Relaxed crystal structures

MgTiN2 (Fd-3m), relaxed in HSE06:
{"group": "Fd-3m", "origin": 2, "cell": {"a": 8.521}, "sites": [["Mg", "16c", 0, 0, 0], ["Ti", "16d", 0.5, 0.5, 0.5], ["N", "32e", 0.2572, 0.2572, 0.2572]]}

Sc2Ti2N5H (C2), relaxed in HSE06:
{"group": "I2", "cell": {"a": 7.018, "b": 4.296, "c": 6.851, "beta": 91.07}, "sites": [["Sc", "4c", 0.2057, 0, 0.3947], ["Ti", "4c", 0.3935, 0.023, 0.8051], ["N", "4c", 0.8796, -0.0347, 0.3085], ["N", "4c", 0.3347, -0.0077, 0.1038], ["N", "2a", 0, 0.4582, 0], ["H", "2a", 0, 0.2185, 0]]}

LiSc2Ti2N5 (C2), relaxed in HSE06:
{"group": "I2", "cell": {"a": 6.954, "b": 4.303, "c": 6.771, "beta": 90.31}, "sites": [["Sc", "4c", 0.2039, 0, 0.3979], ["Ti", "4c", 0.4025, 0.0178, 0.7893], ["N", "4c", 0.8835, -0.0206, 0.3003], ["N", "4c", 0.3296, -0.0036, 0.105], ["N", "2a", 0, 0.4981, 0], ["Li", "2a", 0, -0.0026, 0]]}

Li2Sc3Ti4N9 (C2/m), relaxed in HSE06:
{"group": "C2/m", "cell": {"a": 5.243, "b": 9.209, "c": 7.396, "beta": 89.46}, "sites": [["Sc", "2a", 0, 0, 0], ["Sc", "4g", 0, 0.3364, 0], ["Li", "4i", 0.3347, 0, 0.3374], ["Ti", "8j", 0.338, 0.3353, 0.3392], ["N", "4i", 0.6831, 0, 0.1782], ["N", "8j", 0.1544, 0.1769, 0.1752], ["N", "2c", 0, 0, 0.5], ["N", "4h", 0, 0.3106, 0.5]]}

LiScTi2N4 (C2/m), relaxed in HSE06:
{"group": "C2/m", "cell": {"a": 10.483, "b": 18.159, "c": 6.058, "beta": 125.28}, "sites": [["Li", "4g", 0, 0.1644, 0], ["Li", "8j", 0.2448, 0.0809, -0.0037], ["Sc", "2b", 0, 0.5, 0], ["Sc", "4e", 0.25, 0.25, 0], ["Sc", "4h", 0, 0.164, 0.5], ["Sc", "2d", 0, 0.5, 0.5], ["Ti", "2a", 0, 0, 0], ["Ti", "4g", 0, 0.3335, 0], ["Ti", "2c", 0, 0, 0.5], ["Ti", "4h", 0, 0.3352, 0.5], ["Ti", "8j", 0.2427, 0.0822, 0.4851], ["Ti", "4f", 0.25, 0.25, 0.5], ["N", "8j", 0.0108, 0.0779, 0.2648], ["N", "8j", 0.0036, 0.2563, 0.2555], ["N", "8j", 0.0097, 0.4134, 0.2584], ["N", "4i", 0.241, 0, 0.2596], ["N", "8j", 0.2444, 0.3308, 0.2593], ["N", "8j", 0.2621, 0.1688, 0.2799], ["N", "4i", 0.2559, 0.5, 0.2811]]}

LiScTi2N4 (Ccc2), relaxed in HSE06:
{"group": "Ccc2", "cell": {"a": 6.044, "b": 8.539, "c": 6.026}, "sites": [["Li", "4c", 0.25, 0.25, 0], ["Ti", "4c", 0.25, 0.25, 0.5243], ["Sc", "4a", 0, 0, 0.2541], ["Ti", "4b", 0, 0.5, 0.248], ["N", "8d", -0.0068, 0.2584, 0.2406], ["N", "8d", 0.2619, 0.9855, 0.0008]]}

LiTi2N3 (C2/m), relaxed in HSE06:
{"group": "C2/m", "cell": {"a": 5.147, "b": 8.891, "c": 5.129, "beta": 109.59}, "sites": [["Li", "4g", 0, 0.1647, 0], ["Ti", "2b", 0, 0.5, 0], ["Ti", "2c", 0, 0, 0.5], ["Ti", "4h", 0, 0.6674, 0.5], ["N", "4i", 0.2712, 0, 0.2616], ["N", "8j", 0.2481, 0.3413, 0.2681]]}

LiSc2Ti2N5 (P-1), relaxed in HSE06:
{"group": "P-1", "cell": {"a": 5.342, "b": 5.297, "c": 8.508, "alpha": 66.5, "beta": 66.22, "gamma": 80.9}, "sites": [["Li", "1a", 0, 0, 0], ["Li", "1b", 0, 0, 0.5], ["Ti", "2i", 0.381, 0.1845, 0.111], ["Sc", "2i", 0.3966, 0.1931, 0.6024], ["Sc", "2i", 0.8046, 0.4003, 0.1962], ["Ti", "2i", 0.8108, 0.3915, 0.7022], ["N", "2i", 0.4342, 0.197, 0.8481], ["N", "2i", 0.415, 0.2082, 0.3358], ["N", "2i", 0.7891, 0.4312, 0.9376], ["N", "2i", 0.8095, 0.4257, 0.448], ["N", "2i", 0.0252, 0.9929, 0.2419]]}

LiSc2Ti2N5 (P42/n), relaxed in HSE06:
{"group": "P4_2/n", "origin": 2, "cell": {"a": 6.881, "c": 8.511}, "sites": [["Li", "4e", 0.75, 0.25, 0.1245], ["Sc", "8g", 0.1475, 0.4556, 0.124], ["Ti", "8g", 0.5385, 0.6508, 0.1255], ["N", "8g", 0.0566, 0.1325, 0.1166], ["N", "8g", 0.8573, 0.5722, 0.1327], ["N", "4e", 0.75, 0.25, 0.374]]}

LiSc2Ti2N5 (P41), relaxed in HSE06:
{"group": "P4_1", "cell": {"a": 6.919, "c": 8.493}, "sites": [["Li", "4a", 0.51, 0.0055, 0], ["Ti", "4a", 0.7921, 0.9011, 0.2472], ["Ti", "4a", 0.5982, 0.2773, 0.2443], ["Sc", "4a", 0.2031, 0.1042, 0.2499], ["Sc", "4a", 0.3991, 0.7016, 0.2514], ["N", "4a", 0.5174, 0.0106, 0.2498], ["N", "4a", 0.8135, 0.8953, 0.0086], ["N", "4a", 0.6225, 0.3034, 0.0068], ["N", "4a", 0.1836, 0.1163, 0.9942], ["N", "4a", 0.3878, 0.6739, 0.9919]]}

LiSc2Ti2N5 (P41), relaxed in r2SCAN:
{"group": "P4_1", "cell": {"a": 6.94, "c": 8.526}, "sites": [["Li", "4a", 0.5094, 0.0054, 0], ["Ti", "4a", 0.7916, 0.901, 0.2474], ["Ti", "4a", 0.5982, 0.278, 0.2447], ["Sc", "4a", 0.2028, 0.104, 0.25], ["Sc", "4a", 0.3991, 0.7018, 0.2513], ["N", "4a", 0.5166, 0.0101, 0.2499], ["N", "4a", 0.813, 0.8951, 0.0084], ["N", "4a", 0.6216, 0.3034, 0.0067], ["N", "4a", 0.1842, 0.1156, 0.9945], ["N", "4a", 0.3883, 0.6747, 0.9923]]}

LiSc2HfTiN5 (P41), relaxed in HSE06:
{"group": "P4_1", "cell": {"a": 7.045, "c": 8.682}, "sites": [["Li", "4a", 0.5004, 0.0109, 0], ["Hf", "4a", 0.7906, 0.8999, 0.2499], ["Ti", "4a", 0.5921, 0.2855, 0.2446], ["Sc", "4a", 0.2107, 0.1046, 0.2491], ["Sc", "4a", 0.3964, 0.697, 0.2497], ["N", "4a", 0.5087, 0.0188, 0.2498], ["N", "4a", 0.816, 0.8904, 0.0025], ["N", "4a", 0.6106, 0.3119, 0.0071], ["N", "4a", 0.1926, 0.1201, 0.9982], ["N", "4a", 0.3904, 0.6733, 0.9936]]}

LiSc2Ti2N5 (P-1), relaxed in HSE06:
{"group": "P-1", "cell": {"a": 5.345, "b": 5.27, "c": 8.69, "alpha": 65.77, "beta": 65.24, "gamma": 80.42}, "sites": [["Sc", "1a", 0, 0, 0], ["Sc", "1b", 0, 0, 0.5], ["Ti", "2i", 0.3932, 0.2144, 0.0971], ["Sc", "2i", 0.3991, 0.1996, 0.6028], ["Li", "2i", 0.7977, 0.4025, 0.1957], ["Ti", "2i", 0.7935, 0.4009, 0.7028], ["N", "2i", 0.4141, 0.1867, 0.8547], ["N", "2i", 0.3885, 0.2072, 0.3426], ["N", "2i", 0.7686, 0.4051, 0.9418], ["N", "2i", 0.8045, 0.4082, 0.4626], ["N", "2i", 0.0207, 0.9859, 0.2446]]}

LiSc2Ti2N5 (P-1), relaxed in HSE06:
{"group": "P-1", "cell": {"a": 5.254, "b": 6.144, "c": 6.908, "alpha": 103.54, "beta": 97.52, "gamma": 106.64}, "sites": [["Sc", "1a", 0, 0, 0], ["Sc", "1c", 0, 0.5, 0], ["Sc", "2i", 0.1998, 0.3967, 0.4018], ["Li", "2i", 0.4053, 0.8062, 0.8067], ["Ti", "2i", 0.4054, 0.2896, 0.8061], ["Ti", "2i", 0.204, 0.8945, 0.3937], ["N", "2i", 0.6964, 0.1541, 0.8759], ["N", "2i", 0.9172, 0.5771, 0.3108], ["N", "2i", 0.0916, 0.9638, 0.6983], ["N", "2i", 0.3099, 0.3582, 0.0907], ["N", "2i", 0.5052, 0.7575, 0.479]]}
